Relaxed structures: amorphous SiO2/HfO2 with an oxide layer of 50% Sc and 50% Yb

Each slab has the added oxide between SiO2 below and HfO2 above. Learned potentials melted, quenched and relaxed it. DFT then relaxed only its middle, for up to 12 steps.

A slab (Hf24O108Sc4Si24Yb4), relaxed in r2SCAN:
164
Lattice="10.5 0 0 0 10.5 0 0 0 29" pbc="T T F"
O 9.89 1.242 5.331
O 2.17 0.05 5.372
O 4.675 0.869 5.397
O 7.197 1.579 5.574
O 4.207 8.718 5.733
O 5.341 3.475 5.852
Si 0.76 0.581 6.024
Si 3.661 10.243 6.002
Si 5.706 1.906 6.117
O 4.379 6.017 6.111
O 2.787 3.875 6.213
Si 8.631 1.666 6.324
Si 4.265 4.461 6.566
Si 4.683 7.5 6.724
O 0.191 9.733 6.731
O 1.183 1.843 6.95
O 8.65 3.185 6.913
O 0.354 4.46 6.882
O 6.298 7.531 6.985
Si 1.56 3.396 7.161
O 8.454 5.859 7.288
Si 9.352 4.511 7.517
O 8.646 0.603 7.567
O 3.704 10.429 7.627
O 5.608 1.663 7.734
Si 7.62 7.162 7.872
O 8.622 8.437 7.869
Si 9.533 9.768 7.874
O 3.813 7.754 8.08
O 4.452 4.374 8.19
Si 4.726 0.668 8.657
O 2.054 3.38 8.706
O 9.582 4.357 9.113
Si 3.607 3.387 9.234
O 10.202 9.966 9.321
O 6.948 7.395 9.351
O 5.599 9.976 9.393
O 3.986 1.808 9.542
Si 3.402 7.692 9.634
O 2.484 6.415 10.049
Si 6.077 8.564 10.132
O 2.554 8.993 10.145
O 4.738 7.735 10.549
O 3.854 4.102 10.647
Si 9.446 4.734 10.688
Si 9.889 9.774 10.893
O 8.269 5.703 11.121
O 0.353 5.405 11.22
O 8.653 0.239 11.317
O 9.721 8.24 11.274
O 9.243 3.29 11.438
Si 1.725 6.178 11.472
O 6.95 8.874 11.451
Si 2.103 9.144 11.703
O 0.814 10.211 11.681
Sc 8.197 7.385 12.143
Si 3.381 3.862 12.153
O 1.714 7.629 12.252
O 2.532 2.57 12.391
Si 7.481 10.453 12.504
O 2.554 5.254 12.566
O 3.074 9.909 12.72
O 5.903 0.134 12.798
Si 9.073 2.661 12.884
O 7.834 1.626 13.143
O 4.728 3.897 13.126
Sc 1.773 0.984 13.251
O 0.013 2.165 13.482
O 8.188 9.476 13.616
O 7.675 6.641 13.945
O 8.731 3.723 14.15
Yb 4.759 9.997 14.387
Si 4.553 4.546 14.575
O 4.379 6.149 14.622
O 0.896 10.293 14.652
O 3.531 1.242 14.76
O 3.051 8.548 15.149
Yb 7.127 2.507 15.151
O 3.253 3.899 15.317
Yb 2.181 6.404 15.286
Hf 6.412 6.551 15.283
Hf 10.245 3.084 15.371
O 5.908 4.372 15.482
O 6.265 0.698 15.62
Si 1.667 9.266 15.555
Yb 8.251 10.019 15.635
O 6.007 8.414 15.654
O 8.96 1.486 15.782
Si 3.064 2.321 15.842
O 0.727 4.777 15.799
O 0.685 7.954 15.799
O 1.449 2.015 15.948
O 3.924 2.331 17.241
O 7.174 6.401 17.209
O 1.821 9.855 17.157
O 6.869 2.859 17.435
O 9.638 3.291 17.372
O 1.982 6.403 17.431
O 4.695 6.431 17.543
O 9.809 9.806 17.513
O 4.606 9.801 17.584
O 7.192 9.791 17.551
O 9.888 6.443 17.72
Sc 5.882 0.997 17.772
Hf 0.655 1.063 17.811
Sc 5.925 4.659 17.819
Hf 5.871 8.194 17.821
Hf 0.572 8.072 17.897
Hf 0.635 4.762 17.953
O 1.439 2.907 18.166
Hf 8.381 2.902 18.985
Hf 3.32 6.4 19.035
Hf 8.441 6.375 19.083
Hf 3.314 9.845 19.076
Hf 8.471 9.895 19.102
O 2.035 0.878 19.218
Hf 3.15 2.842 19.157
O 7.342 4.676 19.23
O 2.12 8.166 19.205
O 7.37 1.136 19.256
O 7.327 8.06 19.276
O 9.858 1.192 19.38
O 4.597 4.463 19.378
O 2.147 4.795 19.368
O 4.562 1.165 19.522
O 4.64 8.127 19.54
O 9.839 4.631 19.56
O 9.856 8.195 19.555
O 3.476 2.88 21.172
O 8.727 2.873 21.168
O 3.468 6.389 21.176
O 8.72 6.383 21.169
O 3.466 9.886 21.173
O 8.717 9.884 21.166
O 0.754 2.881 21.36
O 6.003 2.881 21.36
O 0.747 6.383 21.367
O 5.995 6.384 21.37
O 0.745 9.884 21.367
O 5.994 9.882 21.369
Hf 4.882 1.133 21.655
Hf 10.132 1.133 21.652
Hf 4.886 4.63 21.657
Hf 10.138 4.629 21.651
Hf 4.88 8.135 21.661
Hf 10.132 8.134 21.653
Hf 2.219 2.881 22.755
Hf 7.471 2.878 22.751
Hf 2.217 6.383 22.758
Hf 7.47 6.381 22.754
Hf 2.215 9.884 22.757
Hf 7.467 9.882 22.753
O 3.51 1.134 23.13
O 8.761 1.128 23.126
O 3.514 4.632 23.125
O 8.765 4.628 23.119
O 3.509 8.139 23.133
O 8.761 8.133 23.124
O 1.068 1.137 23.182
O 6.32 1.135 23.181
O 1.074 4.63 23.18
O 6.326 4.629 23.181
O 1.068 8.134 23.18
O 6.321 8.132 23.183

A slab (Hf24O108Sc4Si24Yb4), relaxed in r2SCAN:
164
Lattice="10.5 0 0 0 10.5 0 0 0 29" pbc="T T F"
O 2.688 8.373 5.33
O 8.114 7.74 5.427
O 5.634 8.903 5.369
O 8.917 5.226 5.662
O 0.233 7.231 5.651
O 9.83 2.774 5.874
O 2.514 5.866 5.999
Si 4.132 8.754 6.031
O 1.936 1.716 6.15
O 7.098 3.295 6.078
Si 9.237 6.753 6.089
Si 1.753 7.309 6.177
Si 7.04 8.724 6.173
O 4.581 2.198 6.339
O 4.945 4.82 6.32
Si 8.638 3.799 6.375
O 7.721 10.191 6.393
O 3.812 10.216 6.639
O 10.269 0.332 6.746
Si 0.407 1.832 6.701
Si 5.612 3.394 6.743
Si 3.354 1.25 6.851
Si 3.883 5.871 6.894
O 4.424 7.41 6.919
Si 8.854 0.055 7.505
O 9.16 6.843 7.712
O 6.888 8.104 7.695
O 1.863 7.658 7.796
O 8.757 3.938 8.002
O 0.353 2.418 8.239
O 5.71 3.415 8.347
O 3.043 1.366 8.419
O 8.46 1.379 8.355
O 3.432 5.638 8.45
O 9.001 9.326 8.55
Si 8.254 7.881 8.567
Si 9.342 2.672 8.833
Si 2.546 6.866 9.074
O 3.582 7.961 9.692
Si 2.456 0.93 9.847
Si 6.021 3.608 9.945
O 1.074 0.15 9.974
O 7.982 7.372 10.049
O 6.856 4.996 10.104
O 1.506 6.527 10.298
O 9.493 3.033 10.351
O 6.865 2.332 10.483
O 2.327 2.469 10.469
O 3.621 0.002 10.613
Si 7.618 6.121 10.987
Si 3.64 8.924 10.991
O 4.839 3.738 11.085
O 8.591 0.596 11.537
O 8.999 5.434 11.536
Si 9.424 3.899 11.683
Si 1.206 7.324 11.709
Yb 10.442 10.246 11.707
Si 7.516 1.706 11.856
Si 1.727 2.772 11.901
O 10.33 8.124 11.947
O 4.901 8.442 11.883
O 2.289 8.573 11.864
O 0.486 3.855 12.143
O 6.76 6.611 12.248
O 1.364 1.335 12.517
Si 4.361 4.237 12.547
O 8.336 3.093 12.594
O 4.294 5.86 12.553
O 2.82 3.656 12.767
Si 5.326 7.155 12.798
O 6.504 1.463 13.063
O 1.319 6.434 13.065
O 5.079 3.688 13.922
O 10.451 10.062 14.036
Sc 1.314 4.728 14.154
O 5.266 7.483 14.347
Yb 0.256 7.971 14.414
Sc 7.02 2.767 14.468
Yb 1.492 1.017 14.602
O 0.672 2.917 14.59
O 8.824 7.212 14.806
O 8.489 1.731 15.319
O 2.875 4.842 15.378
O 7.917 4.591 15.538
O 10.371 5.249 15.534
O 2.154 7.897 15.602
Si 8.877 5.932 15.734
Yb 3.935 6.661 15.719
Sc 9.287 10.417 15.811
O 2.969 1.74 15.938
Hf 4.215 3.364 15.87
Sc 9.804 3.11 16.018
O 5.974 2.34 16.261
O 0.323 1.104 16.44
O 10.41 8.866 16.434
O 5.255 5.002 16.563
O 8.53 6.25 17.356
Hf 1.478 8.327 17.501
O 8.216 0.035 17.628
O 8.443 3.17 17.741
O 0.623 3.426 17.708
Hf 6.931 4.907 17.73
Hf 1.763 1.611 17.8
O 3.199 3.349 17.801
O 3.105 6.672 17.785
O 2.475 10.168 17.837
O 0.565 6.555 17.938
Hf 7.001 1.645 17.956
Hf 1.777 5.025 18.326
O 5.085 8.695 18.626
O 5.248 1.124 18.849
O 6.139 3.41 18.817
O 6.023 6.135 18.901
O 0.15 1.329 19.143
O 0.151 8.714 19.093
Hf 9.482 6.746 19.267
Hf 4.364 6.974 19.338
Hf 3.933 10.089 19.28
Hf 9.318 10.145 19.327
Hf 4.33 3.021 19.42
Hf 9.675 3.226 19.367
O 2.883 1.539 19.738
O 8.341 4.975 19.709
O 8.122 1.51 19.8
O 0.393 4.885 19.753
O 3.227 4.93 19.797
O 8.274 8.383 19.812
O 2.871 8.427 19.877
O 4.138 3.212 21.434
O 9.389 3.204 21.436
O 4.144 6.704 21.434
O 9.392 6.707 21.433
O 4.142 10.202 21.437
O 9.392 10.204 21.436
O 1.613 3.205 21.631
O 6.863 3.206 21.63
O 1.619 6.707 21.626
O 6.868 6.707 21.633
O 1.616 10.206 21.631
O 6.866 10.205 21.628
Hf 2.729 1.456 21.92
Hf 7.98 1.456 21.92
Hf 2.731 4.957 21.918
Hf 7.979 4.956 21.919
Hf 2.735 8.457 21.92
Hf 7.984 8.456 21.921
Hf 0.143 3.204 23.02
Hf 5.392 3.206 23.017
Hf 0.149 6.706 23.015
Hf 5.397 6.705 23.02
Hf 0.147 10.203 23.02
Hf 5.4 10.204 23.018
O 1.292 1.455 23.447
O 4.103 1.461 23.389
O 6.543 1.454 23.443
O 9.352 1.456 23.393
O 1.293 4.956 23.441
O 4.1 4.959 23.394
O 6.542 4.955 23.444
O 9.352 4.959 23.39
O 1.299 8.454 23.443
O 4.108 8.455 23.394
O 6.549 8.457 23.445
O 9.358 8.457 23.393

A slab (Hf24O108Sc4Si24Yb4), relaxed in r2SCAN:
164
Lattice="10.5 0 0 0 10.5 0 0 0 29" pbc="T T F"
O 8.064 9.692 5.284
O 6.904 7.275 5.525
O 8.141 2.042 5.725
O 1.685 6.778 5.795
O 9.667 7.594 5.799
O 1.143 9.414 5.789
O 4.306 6.373 5.921
Si 8.178 8.204 5.989
O 1.596 1.596 6.103
O 2.412 4.269 6.163
Si 8.206 0.493 6.279
Si 0.683 7.931 6.323
Si 2.838 5.842 6.448
O 10.346 3.455 6.477
Si 5.647 7.048 6.577
Si 0.858 0.258 6.67
Si 1.409 3.101 6.736
O 9.749 0.4 6.793
Si 8.802 3.103 6.802
O 8.108 4.556 6.976
O 5.395 8.51 7.306
O 6.993 0.261 7.373
O 7.948 8.412 7.609
O 6.148 6.028 7.725
O 2.857 6.079 8.042
O 0.767 7.976 7.953
Si 6.639 9.309 8.042
O 8.52 2.298 8.198
O 1.36 10.481 8.193
O 1.627 2.932 8.323
Si 7.375 5.182 8.294
Si 0.899 9.18 9.044
O 6.852 3.969 9.228
O 8.593 5.854 9.203
Si 2.224 6.77 9.429
Si 7.61 2.548 9.544
O 6.129 9.226 9.568
O 2.209 8.421 9.736
Si 2.143 2.993 9.813
O 0.738 6.243 9.9
O 10.204 9.698 9.914
O 2.921 1.632 10.129
O 6.487 1.524 10.205
O 3.221 4.125 10.217
Si 9.619 6.219 10.437
O 3.523 6.548 10.479
O 8.77 2.417 10.688
O 0.869 3.146 10.801
O 9.031 7.703 10.949
Yb 4.588 8.652 11.089
Si 4.027 5.132 11.173
O 5.636 5.086 11.222
Si 9.659 9.131 11.323
Si 3.308 1.235 11.643
O 3.34 10.186 11.633
Si 6.121 1.129 11.771
O 9.621 5.359 11.77
O 8.784 10.37 11.873
Si 8.77 1.5 12.021
O 4.726 1.913 12.147
O 5.945 10.084 12.25
O 0.402 8.904 12.299
Si 0.849 2.869 12.385
O 7.317 1.76 12.708
O 2.252 1.998 12.674
O 3.01 7.997 12.68
O 10.086 1.951 12.845
O 3.72 5.038 12.796
O 5.527 7.398 12.938
Hf 6.169 5.559 13.095
O 1.082 4.131 13.333
Si 1.599 8.481 13.285
Yb 10.127 5.626 13.83
O 7.935 5.447 13.925
O 1.195 7.115 14.104
Sc 6.054 9.035 14.073
Yb 3.513 6.742 14.33
O 1.85 9.723 14.302
Yb 2.952 3.496 14.394
O 5.443 5.167 14.873
O 7.603 8.361 14.908
O 1.338 2.226 15.32
O 7.098 2.936 15.319
O 9.685 3.938 15.287
O 4.619 8.107 15.584
O 5.458 10.419 15.642
Hf 0.828 0.146 15.667
O 2.962 5.199 15.694
Hf 7.704 4.73 15.819
O 4.193 2.867 15.933
O 9.923 9.362 15.939
Si 0.066 2.897 16.133
O 9.254 6.297 16.154
Hf 5.872 1.84 16.259
O 9.857 1.494 16.575
Hf 8.524 8.188 16.63
Si 5.098 9.171 16.719
Hf 4.522 4.871 16.916
O 6.437 5.755 17.083
O 6.549 8.743 17.395
O 0.599 3.665 17.473
O 1.455 10.408 17.492
O 7.086 1.09 17.645
O 1.154 6.607 17.672
O 5.731 3.239 17.809
O 8.502 4.061 17.816
O 4.145 9.677 17.921
Hf 10.034 5.554 17.991
O 4.339 6.562 18.323
Sc 10.011 0.499 18.381
O 8.831 9.412 18.428
O 8.488 6.774 18.524
O 3.269 4.347 18.631
Hf 6.504 6.609 18.946
Hf 7.496 2.857 19.047
O 3.28 1.667 19.062
Sc 1.681 3.1 19.123
Hf 2.43 6.509 19.116
Hf 7.162 10.184 19.143
Hf 2.596 10.251 19.109
O 8.673 1.363 19.538
Sc 4.577 3.013 19.469
O 1.838 8.398 19.597
O 0.929 1.211 19.682
O 6.248 4.725 19.75
O 0.855 5.005 19.692
O 6.024 1.478 19.812
O 6.241 8.439 19.796
O 2.276 3.127 21.336
O 7.531 3.123 21.344
O 2.28 6.622 21.336
O 7.531 6.617 21.341
O 2.276 10.12 21.335
O 7.525 10.126 21.343
O 5.001 3.123 21.529
O 10.252 3.127 21.54
O 5.004 6.623 21.537
O 10.252 6.626 21.533
O 5 10.125 21.538
O 10.246 10.123 21.527
Hf 0.861 1.373 21.816
Hf 6.116 1.375 21.827
Hf 0.867 4.877 21.821
Hf 6.118 4.872 21.824
Hf 0.865 8.376 21.817
Hf 6.114 8.374 21.824
Hf 3.528 3.122 22.92
Hf 8.78 3.124 22.931
Hf 3.528 6.622 22.924
Hf 8.781 6.623 22.925
Hf 3.525 10.123 22.922
Hf 8.779 10.122 22.924
O 2.229 1.373 23.288
O 4.67 1.377 23.348
O 7.482 1.377 23.303
O 9.924 1.369 23.344
O 2.23 4.878 23.298
O 4.672 4.869 23.343
O 7.482 4.873 23.302
O 9.926 4.878 23.349
O 2.233 8.375 23.293
O 4.674 8.372 23.348
O 7.485 8.372 23.294
O 9.927 8.375 23.346

A slab (Hf24O108Sc4Si24Yb4), relaxed in r2SCAN:
164
Lattice="10.5 0 0 0 10.5 0 0 0 29" pbc="T T F"
O 3.106 8.949 5.222
O 0.48 10.253 5.251
O 5.95 8.423 5.373
O 4.925 0.256 5.702
O 8.492 9.428 5.81
Si 4.584 9.181 5.9
Si 1.683 9.349 5.945
O 8.967 1.576 5.951
O 7.892 6.78 6.048
Si 9.61 0.079 6.129
Si 7.364 8.308 6.217
O 0.907 7.991 6.338
O 6.48 2.259 6.466
O 8.209 4.13 6.641
O 10.202 5.732 6.761
Si 5.309 1.259 6.907
Si 8.014 2.541 6.873
Si 8.597 5.654 6.992
O 3.987 2.076 7.275
O 2.145 10.183 7.257
Si 0.682 6.831 7.417
O 4.511 8.769 7.494
O 10.131 0.107 7.687
O 2.105 6.207 7.788
O 7.072 8.589 7.801
Si 1.116 0.447 8.25
O 5.833 0.377 8.169
O 1.533 2.036 8.235
O 8.243 2.182 8.445
Si 5.747 9.278 8.439
Si 3.064 2.583 8.473
O 3.358 4.165 8.541
O 8.265 6.064 8.542
O 0.012 7.313 8.821
Si 2.675 5.5 9.108
O 3.635 6.667 9.691
Si 9.166 6.769 9.661
O 1.267 10.257 9.684
O 3.459 1.947 9.9
O 5.359 8.799 9.929
Si 8.084 2.186 10.078
O 1.681 5.033 10.246
O 8.282 7.851 10.359
O 6.636 1.579 10.544
O 9.865 5.798 10.746
Si 4.295 7.749 10.715
Sc 1.107 8.68 10.731
O 9.167 1.152 10.773
O 8.231 3.63 10.841
O 3.061 8.64 11.347
Si 3.475 1.687 11.46
Si 0.713 5.319 11.506
O 4.584 0.436 11.687
O 5.236 6.963 11.724
O 10.029 9.251 11.734
Si 6.205 0.729 11.859
Si 9.043 10.484 11.945
O 7.375 10.044 12.017
Yb 7.143 7.555 12.051
O 2.144 1.136 12.219
O 4.079 2.938 12.268
O 0.631 3.98 12.342
O 1.281 6.645 12.321
Si 7.934 4.242 12.359
O 6.345 4.123 12.611
O 8.237 5.768 12.796
Sc 0.398 2.179 13.06
O 6.211 1.619 13.209
Sc 3.231 9.968 13.247
Si 5.357 3.055 13.284
O 9.398 0.68 13.354
O 8.755 3.234 13.37
O 4.934 9.026 13.539
Si 1.432 7.103 13.938
O 1.806 8.716 13.934
O 7.19 7.756 14.206
O 2.669 6.362 14.703
O 0.056 6.76 14.666
Si 5.805 8.463 14.722
O 4.916 3.358 14.761
O 2.958 0.691 14.994
O 0.12 2.609 14.98
Si 9.063 3.06 14.986
Yb 8.616 6.405 15.151
Sc 8.366 10.451 15.429
O 9.982 9.579 15.647
O 8.102 1.964 15.734
O 6.424 9.635 15.66
O 8.529 4.367 15.765
O 5.137 7.51 15.878
Yb 1.469 9.891 15.875
Yb 3.809 2.412 16.208
Hf 3.37 6.526 16.509
O 2.357 8.216 16.822
O 3.089 4.527 16.95
O 5.867 4.552 17.221
O 7.99 6.996 17.212
O 5.54 1.723 17.271
Hf 7.202 3.074 17.336
Hf 6.543 8.457 17.401
O 8.022 9.892 17.461
O 1.685 6.274 18.097
O 1.416 10.226 18.058
O 2.912 2.393 18.313
O 8.359 4.437 18.448
O 4.957 6.941 18.384
O 5.18 9.67 18.432
O 8.446 1.872 18.592
Hf 2.017 4.395 18.644
Hf 1.417 8.2 18.675
Hf 5.351 4.902 19.054
O 9.903 8.233 19.129
Hf 5.198 1.215 19.208
O 0.565 2.992 19.166
Hf 8.579 6.576 19.186
Hf 8.574 10.053 19.29
Hf 1.633 1.19 19.381
O 6.082 3.053 19.352
O 7.229 8.293 19.408
Hf 9.171 3.27 19.772
O 2.971 8.321 19.839
Hf 4.869 8.298 19.847
O 3.448 4.952 19.866
O 6.824 0.347 20.035
O 10.293 0.419 20.014
O 3.432 0.516 20.02
O 10.101 5.368 19.98
O 6.858 5.738 20.026
O 1.583 1.716 21.584
O 5.084 1.716 21.587
O 8.584 1.717 21.587
O 1.585 6.968 21.593
O 5.084 6.964 21.59
O 8.587 6.968 21.59
O 1.587 4.441 21.782
O 5.086 4.438 21.784
O 8.587 4.441 21.787
O 1.587 9.689 21.785
O 5.087 9.688 21.781
O 8.585 9.689 21.784
Hf 3.338 0.302 22.067
Hf 6.838 0.304 22.07
Hf 10.335 0.304 22.068
Hf 3.337 5.555 22.072
Hf 6.837 5.553 22.072
Hf 10.337 5.556 22.074
Hf 1.586 2.966 23.169
Hf 5.086 2.966 23.173
Hf 8.586 2.966 23.173
Hf 1.585 8.218 23.177
Hf 5.086 8.217 23.174
Hf 8.585 8.217 23.174
O 3.336 1.67 23.538
O 6.837 1.67 23.544
O 10.336 1.671 23.54
O 3.338 6.921 23.546
O 6.837 6.921 23.543
O 10.335 6.922 23.548
O 3.336 4.112 23.597
O 6.835 4.111 23.599
O 10.339 4.111 23.597
O 3.337 9.363 23.598
O 6.834 9.362 23.598
O 10.335 9.365 23.597

A slab (Hf24O108Sc4Si24Yb4), relaxed in r2SCAN:
164
Lattice="10.5 0 0 0 10.5 0 0 0 29" pbc="T T F"
O 5.563 3.87 5.227
O 8.309 4.967 5.241
O 2.836 3.386 5.461
O 0.028 6.51 5.5
O 0.514 9.245 5.616
O 0.252 3.848 5.724
O 1.137 1.319 5.919
Si 7.028 4.199 5.929
Si 9.777 5.136 5.963
O 6.629 0.207 6.121
O 9.182 0.542 6.14
O 7.637 2.713 6.137
Si 4.324 3.213 6.103
O 4.456 1.588 6.232
Si 1.472 2.885 6.197
Si 0.607 7.782 6.33
O 4.326 9.26 6.28
Si 0.201 0.11 6.452
Si 7.81 1.194 6.637
O 2.194 7.564 6.649
Si 5.103 0.162 6.673
O 6.644 5.121 7.224
Si 3.623 8.075 7.219
O 4.559 6.758 7.433
O 4.365 4.037 7.525
O 9.522 5.233 7.55
O 10.154 7.907 7.654
O 1.792 2.909 7.789
Si 5.218 5.362 7.992
O 0.399 10.289 8.073
O 7.838 1.337 8.238
O 5.194 0.178 8.281
O 3.38 8.829 8.645
Si 10.381 8.952 8.886
Si 9.361 4.6 9.067
Si 1.521 3.639 9.198
O 10.438 3.427 9.376
O 8.013 3.738 9.405
O 1.74 5.272 9.433
Si 4.443 9.784 9.408
O 5.459 5.815 9.549
Si 7.741 2.114 9.651
O 9.101 9.366 9.73
O 0.851 7.966 9.823
O 9.777 5.814 10.113
O 5.386 8.635 10.098
O 2.347 2.745 10.229
Si 0.827 6.396 10.288
O 3.712 0.352 10.369
O 6.301 1.929 10.375
Si 5.289 7.076 10.604
O 8.725 1.328 10.667
Si 3.154 1.685 11.1
Si 8.996 10.274 11.091
O 3.9 6.841 11.367
O 6.564 6.998 11.653
O 1.373 6.393 11.846
O 4.316 2.556 11.858
O 7.766 9.544 11.874
O 10.33 10.272 11.934
Si 5.958 2.251 11.952
O 2.37 1.204 12.416
O 6.737 3.576 12.354
Si 2.863 6.542 12.6
Si 7.271 8.22 12.639
O 5.845 1.081 13.064
Yb 7.262 5.319 13.187
O 8.49 7.28 13.223
Sc 0.538 0.926 13.409
O 3.383 5.196 13.36
O 2.842 7.746 13.67
O 6.148 8.575 13.714
Hf 3.943 1.395 13.921
O 9.554 2.157 13.996
Yb 10.48 7.628 14.268
O 0.621 9.69 14.393
O 8.338 4.554 14.78
O 0.629 5.659 14.771
O 5.934 5.853 14.817
O 4.067 10.116 14.812
O 2.1 1.298 14.907
Sc 4.542 8.104 14.9
O 4.668 2.875 14.961
Si 8.863 3.044 15.128
Hf 4.184 4.798 15.12
Hf 2.079 9.995 15.716
O 9.02 7.913 15.835
O 2.398 3.871 15.934
Si 0.954 4.649 15.915
O 7.718 2.243 16.002
Sc 6.832 10.285 16.043
O 10.232 3.495 16.139
O 3.55 6.411 16.139
O 1.024 8.047 16.214
Yb 7.493 6.553 16.297
O 6.189 8.341 16.305
O 3.45 8.841 16.922
O 0.84 0.084 17.212
Hf 9.965 8.816 17.44
O 8.309 10.118 17.426
O 5.583 0.094 17.473
O 1.08 5.167 17.516
O 4.777 4.264 17.586
O 8.246 4.816 17.641
Hf 2.313 7.291 17.587
Yb 6.787 3.184 17.764
Hf 2.799 3.436 17.986
Sc 5.288 8.488 18.082
O 3.511 1.681 18.253
Hf 10.053 3.591 18.259
O 6.407 6.719 18.394
O 9.037 7.452 18.515
O 8.731 2.219 18.565
O 1.109 2.434 18.695
O 1.177 8.562 18.688
O 3.866 7.188 18.912
Hf 1.346 0.184 19.146
Hf 8.054 0.484 19.27
Hf 4.83 0.692 19.314
Hf 4.847 5.522 19.281
O 6.412 1.856 19.381
Hf 8.188 5.942 19.369
O 3.161 4.431 19.672
O 6.38 9.694 19.722
O 9.916 10.171 19.654
O 6.581 4.582 19.797
O 9.791 4.72 19.81
O 3.142 10.022 19.774
O 1.245 0.564 21.409
O 4.75 0.561 21.408
O 8.248 0.565 21.41
O 1.254 5.814 21.422
O 4.753 5.813 21.422
O 8.255 5.819 21.429
O 1.249 3.287 21.614
O 4.752 3.287 21.611
O 8.251 3.291 21.617
O 1.253 8.534 21.606
O 4.752 8.532 21.607
O 8.252 8.537 21.615
Hf 3.001 4.402 21.903
Hf 6.501 4.405 21.908
Hf 10.002 4.405 21.91
Hf 3.002 9.651 21.889
Hf 6.501 9.65 21.893
Hf 10.003 9.653 21.891
Hf 1.248 1.812 22.997
Hf 4.749 1.812 22.996
Hf 8.248 1.812 22.998
Hf 1.255 7.068 23.004
Hf 4.752 7.066 23.005
Hf 8.254 7.069 23.011
O 3 0.519 23.36
O 6.498 0.518 23.365
O 9.997 0.518 23.366
O 2.999 2.96 23.426
O 6.498 2.96 23.43
O 9.999 2.959 23.432
O 3.005 5.771 23.377
O 6.502 5.771 23.383
O 10.009 5.772 23.386
O 3.003 8.216 23.425
O 6.5 8.214 23.426
O 10.006 8.215 23.425

A slab (Hf24O108Sc4Si24Yb4), relaxed in r2SCAN:
164
Lattice="10.5 0 0 0 10.5 0 0 0 29" pbc="T T F"
O 8.124 0.929 5.313
O 9.106 3.44 5.513
O 7.974 6.078 5.457
O 7.489 8.835 5.53
O 5.513 0.102 5.626
O 0.269 1.223 5.585
Si 9.298 1.867 5.951
Si 7.098 10.354 5.975
O 2.879 0.58 6.125
O 4.642 2.486 6.218
Si 8.251 4.642 6.235
Si 7.268 7.373 6.21
O 5.643 7.14 6.25
O 6.774 4.021 6.435
O 1.047 9.253 6.39
Si 1.318 0.357 6.505
Si 4.408 0.924 6.509
O 4.247 4.987 6.472
O 2.831 7.26 6.569
Si 5.257 3.793 6.904
Si 4.265 6.544 6.892
Si 1.547 7.996 7.296
O 7.22 0.104 7.587
O 9.171 1.807 7.571
O 9.016 5.047 7.625
O 0.276 7.023 7.578
O 8.074 7.434 7.644
O 1.049 0.831 8.042
O 4.71 0.629 8.099
Si 9.333 6.546 8.198
O 5.75 8.758 8.403
O 5.366 3.629 8.517
O 4.401 6.579 8.514
Si 6.03 10.327 8.64
Si 10.263 1.562 8.723
O 2.059 8.61 8.703
O 2.837 3.448 9.076
O 0.23 2.961 9.342
Si 5.075 7.709 9.465
Si 4.333 3.557 9.732
O 1.263 5.316 9.756
O 9.486 6.676 9.787
O 9.637 0.635 9.912
Si 1.489 3.74 9.955
O 6.169 0.092 10.222
Si 2.303 8.561 10.301
O 6.302 7.383 10.495
O 3.879 8.179 10.459
O 4.781 2.26 10.569
Si 0.301 6.247 10.668
O 7.601 2.052 10.844
O 4.529 4.778 10.807
O 1.222 7.554 10.987
Si 6.085 1.493 11.079
O 2.176 9.931 11.158
Si 8.881 1.119 11.268
O 1.633 3.337 11.528
O 10.27 5.429 11.907
O 9.858 2.09 12.1
Si 6.421 7.494 12.104
O 8.408 10.385 12.244
Si 5.207 4.889 12.282
O 6.739 4.356 12.476
O 7.916 7.144 12.605
O 5.901 1.405 12.682
Si 0.808 2.524 12.682
O 5.239 6.493 12.679
Si 1.981 10.159 12.767
O 1.752 1.254 13.016
O 5.969 8.802 12.963
Yb 8.768 5.285 13.27
O 0.697 9.375 13.305
O 4.398 4.13 13.459
Yb 9.342 8.657 13.507
O 3.25 9.723 13.713
Sc 6.887 10.464 13.662
O 0.363 3.295 14.05
Sc 6.119 3.107 14.198
O 10.079 6.799 14.289
Sc 4.489 8.028 14.344
O 2.954 6.828 14.596
O 6.849 1.42 15.022
O 7.552 4.523 15.021
O 8.406 9.811 15.048
Yb 3.723 4.945 15.399
Hf 1.128 6.882 15.447
O 5.519 6.236 15.577
Sc 2.914 10.411 15.702
O 1.598 4.943 15.783
O 4.821 9.307 15.841
O 2.114 1.783 15.942
O 5.056 3.309 15.894
Hf 0.748 3.115 16.023
Si 7.005 5.724 16.008
O 8.036 6.929 16.073
O 1.728 8.787 16.092
Hf 7.95 0.782 16.469
O 9.571 2.024 16.623
O 0.341 7.048 17.373
O 7.045 2.318 17.547
Yb 8.654 8.256 17.541
O 3.727 4.798 17.617
O 7.038 4.95 17.562
O 7.138 9.85 17.561
O 10.35 4.294 17.675
O 3.268 10.133 17.716
Hf 5.335 3.542 17.837
Hf 5.194 8.984 17.894
Hf 1.731 8.564 18.149
O 10.282 9.703 18.086
Hf 8.7 3.241 18.173
O 3.641 7.573 18.186
O 6.43 7.514 18.43
O 1.707 1.79 18.941
O 4.638 2.163 18.94
Hf 0.091 5.768 19.137
Hf 0.193 0.712 19.334
Hf 3.321 5.827 19.275
O 8.905 7.024 19.26
Hf 3.41 0.773 19.376
O 9.081 1.791 19.357
Hf 7.131 6.008 19.398
O 1.607 7.07 19.512
O 5.304 4.89 19.684
O 4.956 9.805 19.7
O 1.743 4.63 19.775
O 8.671 4.553 19.751
O 1.752 9.807 19.828
O 3.472 0.512 21.41
O 6.972 0.512 21.413
O 10.472 0.505 21.414
O 3.472 5.763 21.415
O 6.971 5.764 21.418
O 10.476 5.755 21.418
O 3.473 3.237 21.611
O 6.976 3.238 21.606
O 10.474 3.229 21.608
O 3.473 8.486 21.613
O 6.972 8.486 21.611
O 10.472 8.479 21.599
Hf 1.723 4.351 21.9
Hf 5.224 4.355 21.896
Hf 8.726 4.353 21.899
Hf 1.721 9.599 21.892
Hf 5.222 9.603 21.898
Hf 8.723 9.601 21.893
Hf 3.471 1.764 22.996
Hf 6.973 1.768 22.995
Hf 10.472 1.761 22.999
Hf 3.472 7.014 23.002
Hf 6.972 7.018 23.002
Hf 10.473 7.016 22.997
O 1.721 0.469 23.364
O 5.22 0.474 23.367
O 8.721 0.471 23.366
O 1.72 2.911 23.428
O 5.225 2.915 23.421
O 8.723 2.914 23.425
O 1.725 5.722 23.372
O 5.221 5.724 23.37
O 8.723 5.724 23.371
O 1.717 8.164 23.423
O 5.223 8.166 23.43
O 8.726 8.166 23.422
